Relaxed structures from a DFT study of the gas-phase reaction MoCl5 + Si(OSiH3)3 → MoCl4 + SiCl(OSiH3)3; second reactant: a molecular model of an E′ centre, surface modeled: silica

They can include metastable forms and fragments. Learned potentials proposed many of the starting structures.

The products' complex (5 Cl, 9 H, 1 Mo, 3 O and 4 Si atoms, triplet), relaxed in ωB97X-D3(BJ):
22
pbc="F F F"
Mo 2.184 0.354 2.107
Cl 4.068 1.521 2.515
Cl 1.834 -0.348 4.198
Cl -0.069 -1.014 1.672
Cl 0.996 2.121 1.354
Cl 3.094 -1.103 0.677
Si 1.189 1.18 -1.945
H 0.35 2.396 -1.832
H 1.293 0.764 -3.364
H 2.536 1.413 -1.382
O 0.471 -0.064 -1.123
Si -0.785 -0.475 -0.225
O -1.852 0.693 -0.027
Si -2.471 1.849 0.978
H -3.945 1.817 0.823
H -2.098 1.542 2.378
H -1.948 3.173 0.571
O -1.486 -1.805 -0.785
Si -0.951 -3.202 -1.496
H 0.235 -3.702 -0.758
H -2.057 -4.183 -1.429
H -0.59 -2.926 -2.907
